Relaxed structures: V2Se

In V2Se, a fraction x of the Se atoms was replaced by Te. Every composition used one cell of 12 atoms with 4 of these sites, and the atoms and the lattice relaxed.

V2Se (P4/nmm), relaxed in BEEF-vdW (VASP):
{"group": "P4/nmm", "origin": 2, "cell": {"a": 3.161, "c": 9.878}, "sites": [["Se", "2c", 0.25, 0.25, 0.6613], ["V", "2c", 0.25, 0.25, 0.2161], ["V", "2c", 0.25, 0.25, 0.9306]]}

V2Se (P4/nmm), relaxed in HSE06+D3(BJ) (our DFT code):
{"group": "P4/nmm", "origin": 2, "cell": {"a": 3.071, "c": 9.002}, "sites": [["Se", "2c", 0.25, 0.25, 0.6383], ["V", "2c", 0.25, 0.25, 0.2363], ["V", "2c", 0.25, 0.25, 0.9235]]}

V2Se (P4/nmm), relaxed in LDA (CP2K):
{"group": "P4/nmm", "origin": 2, "cell": {"a": 3.092, "c": 9.453}, "sites": [["Se", "2c", 0.25, 0.25, 0.347], ["V", "2c", 0.25, 0.25, 0.0705], ["V", "2c", 0.25, 0.25, 0.7781]]}

V8TeSe3 (I4mm), relaxed in rVV10 (our DFT code):
{"group": "I4mm", "cell": {"a": 4.516, "c": 20.188}, "sites": [["Se", "2a", 0, 0, 0.4112], ["Se", "4b", 0, 0.5, 0.0828], ["Te", "2a", 0, 0, 0.9331], ["V", "2a", 0, 0, 0.1434], ["V", "2a", 0, 0, 0.2816], ["V", "2a", 0, 0, 0.6433], ["V", "2a", 0, 0, 0.7848], ["V", "4b", 0, 0.5, 0.215], ["V", "4b", 0, 0.5, 0.3534]]}

V8TeSe3 (I4mm), relaxed in HSE06+D3(BJ) (our DFT code):
{"group": "I4mm", "cell": {"a": 4.369, "c": 18.691}, "sites": [["Se", "2a", 0, 0, 0.4204], ["Se", "4b", 0, 0.5, 0.0754], ["Te", "2a", 0, 0, 0.9394], ["V", "2a", 0, 0, 0.1369], ["V", "2a", 0, 0, 0.2848], ["V", "2a", 0, 0, 0.6356], ["V", "2a", 0, 0, 0.7872], ["V", "4b", 0, 0.5, 0.2126], ["V", "4b", 0, 0.5, 0.36]]}

V4TeSe (Imma), relaxed in rVV10 (our DFT code):
{"group": "Imma", "cell": {"a": 4.535, "b": 4.553, "c": 20.801}, "sites": [["Se", "4e", 0, 0.25, 0.593], ["Te", "4e", 0, 0.25, 0.072], ["V", "4e", 0, 0.25, 0.2151], ["V", "4e", 0, 0.25, 0.3507], ["V", "4e", 0, 0.25, 0.7184], ["V", "4e", 0, 0.25, 0.8507]]}

V4TeSe (Imma), relaxed in BEEF-vdW (VASP):
{"group": "Imma", "cell": {"a": 4.523, "b": 4.532, "c": 21.137}, "sites": [["Se", "4e", 0, 0.25, 0.0968], ["Te", "4e", 0, 0.25, 0.5759], ["V", "4e", 0, 0.25, 0.2191], ["V", "4e", 0, 0.25, 0.349], ["V", "4e", 0, 0.25, 0.7158], ["V", "4e", 0, 0.25, 0.8488]]}

V4TeSe (Imma), relaxed in r2SCAN+rVV10 (our DFT code):
{"group": "Imma", "cell": {"a": 4.485, "b": 4.506, "c": 20.522}, "sites": [["Se", "4e", 0, 0.25, 0.4059], ["Te", "4e", 0, 0.25, 0.9274], ["V", "4e", 0, 0.25, 0.1484], ["V", "4e", 0, 0.25, 0.2816], ["V", "4e", 0, 0.25, 0.6485], ["V", "4e", 0, 0.25, 0.7852]]}

V4TeSe (Imma), relaxed in HSE06+D3(BJ) (our DFT code):
{"group": "Imma", "cell": {"a": 4.363, "b": 4.429, "c": 19.361}, "sites": [["Se", "4e", 0, 0.25, 0.414], ["Te", "4e", 0, 0.25, 0.9342], ["V", "4e", 0, 0.25, 0.1446], ["V", "4e", 0, 0.25, 0.2837], ["V", "4e", 0, 0.25, 0.6442], ["V", "4e", 0, 0.25, 0.787]]}

V4TeSe (Imma), relaxed in LDA (CP2K):
{"group": "Imma", "cell": {"a": 4.414, "b": 4.435, "c": 20.432}, "sites": [["Se", "4e", 0, 0.25, 0.0945], ["Te", "4e", 0, 0.25, 0.5719], ["V", "4e", 0, 0.25, 0.2188], ["V", "4e", 0, 0.25, 0.3503], ["V", "4e", 0, 0.25, 0.7153], ["V", "4e", 0, 0.25, 0.8503]]}

V8Te3Se (I4mm), relaxed in rVV10 (our DFT code):
{"group": "I4mm", "cell": {"a": 4.571, "c": 21.126}, "sites": [["Se", "2a", 0, 0, 0.0948], ["Te", "2a", 0, 0, 0.5741], ["Te", "4b", 0, 0.5, 0.4212], ["V", "2a", 0, 0, 0.2179], ["V", "2a", 0, 0, 0.3449], ["V", "2a", 0, 0, 0.7143], ["V", "2a", 0, 0, 0.8449], ["V", "4b", 0, 0.5, 0.1509], ["V", "4b", 0, 0.5, 0.2825]]}

V8Te3Se (I4mm), relaxed in HSE06+D3(BJ) (our DFT code):
{"group": "I4mm", "cell": {"a": 4.413, "c": 19.826}, "sites": [["Se", "2a", 0, 0, 0.0891], ["Te", "2a", 0, 0, 0.5686], ["Te", "4b", 0, 0.5, 0.4271], ["V", "2a", 0, 0, 0.2165], ["V", "2a", 0, 0, 0.3476], ["V", "2a", 0, 0, 0.7128], ["V", "2a", 0, 0, 0.8483], ["V", "4b", 0, 0.5, 0.1476], ["V", "4b", 0, 0.5, 0.2839]]}

V2Te (P4/nmm), relaxed in BEEF-vdW (VASP):
{"group": "P4/nmm", "origin": 2, "cell": {"a": 3.25, "c": 10.675}, "sites": [["Te", "2c", 0.25, 0.25, 0.6648], ["V", "2c", 0.25, 0.25, 0.1875], ["V", "2c", 0.25, 0.25, 0.934]]}

V2Te (P4/nmm), relaxed in r2SCAN+rVV10 (our DFT code):
{"group": "P4/nmm", "origin": 2, "cell": {"a": 3.228, "c": 10.429}, "sites": [["Te", "2c", 0.25, 0.25, 0.3389], ["V", "2c", 0.25, 0.25, 0.0665], ["V", "2c", 0.25, 0.25, 0.8094]]}

V2Te (P4/nmm), relaxed in LDA (CP2K):
{"group": "P4/nmm", "origin": 2, "cell": {"a": 3.184, "c": 10.365}, "sites": [["Te", "2c", 0.25, 0.25, 0.34], ["V", "2c", 0.25, 0.25, 0.0668], ["V", "2c", 0.25, 0.25, 0.8109]]}
